Relaxed point defects in Sr3CdMgAs2Se2 (P2/m)

Each is one defect in a periodic cell, named by the atoms that it adds and removes. Nearby atoms may have rearranged, and its site needn't be the most stable one. Unless it was free, the lattice is the bulk crystal's, which may come from another functional.

One Se vacancy (As16Cd8Mg8Se15Sr24), relaxed in r2SCAN+rVV10:
71
Lattice="7.6513 -8.8422 0.0016 7.6513 8.8422 0.0016 12.7566 0 14.6022" pbc="T T T"
Sr 7.651 -4.421 0.001
Sr 3.825 -2.211 0
Sr 11.476 -2.21 0.001
Sr 0 0 -0.001
Sr 11.477 2.211 0.002
Se 8.93 -6.632 1.794
Se 12.756 -4.423 1.799
Se 8.915 -2.202 1.791
Se 5.105 0.002 1.797
Se 12.756 0.001 1.803
Se 8.914 2.211 1.793
Se 12.756 4.42 1.803
Se 8.915 6.623 1.791
Sr 10.21 -4.419 3.576
Sr 6.361 -2.21 3.62
Sr 14.013 -2.211 3.622
Sr 10.209 0.001 3.575
Sr 17.862 -0.002 3.578
Sr 6.359 2.211 3.623
Sr 14.014 2.211 3.621
Sr 10.209 4.421 3.575
As 11.421 -6.632 5.512
As 15.349 -4.42 5.493
As 11.421 -2.21 5.509
As 7.698 -0.001 5.491
As 15.35 0 5.491
As 11.421 2.211 5.508
As 15.35 4.421 5.491
As 11.421 6.631 5.509
Cd 12.765 -4.42 6.311
Cd 12.765 0.001 6.308
Cd 20.417 -0.001 6.312
Cd 12.765 4.421 6.308
Mg 8.9 -2.211 6.389
Mg 16.552 -2.21 6.39
Mg 8.898 2.211 6.387
Mg 16.552 2.211 6.389
Mg 11.51 -2.212 8.219
Mg 19.161 -2.209 8.22
Mg 11.506 2.211 8.218
Mg 19.161 2.211 8.226
Cd 15.297 -4.416 8.299
Cd 7.646 -0.005 8.297
Cd 15.295 0.002 8.298
Cd 15.295 4.419 8.298
As 16.633 -6.632 9.1
As 12.712 -4.423 9.119
As 16.641 -2.204 9.103
As 12.71 0 9.114
As 20.363 0.002 9.121
As 16.639 2.211 9.103
As 12.71 4.421 9.114
As 16.641 6.625 9.103
Sr 17.849 -4.421 11.029
Sr 14.048 -2.21 10.984
Sr 21.699 -2.211 10.986
Sr 10.198 0 11.027
Sr 17.855 0.011 11.036
Sr 14.046 2.211 10.984
Sr 21.698 2.211 10.982
Sr 17.855 4.41 11.036
Se 19.138 -6.632 12.805
Se 15.3 -4.424 12.802
Se 19.138 -2.209 12.805
Se 15.306 0.002 12.802
Se 22.951 0.003 12.804
Se 15.306 4.419 12.802
Se 19.138 6.63 12.805
Sr 20.401 0.009 14.594
Sr 16.587 2.211 14.598
Sr 20.401 4.413 14.594
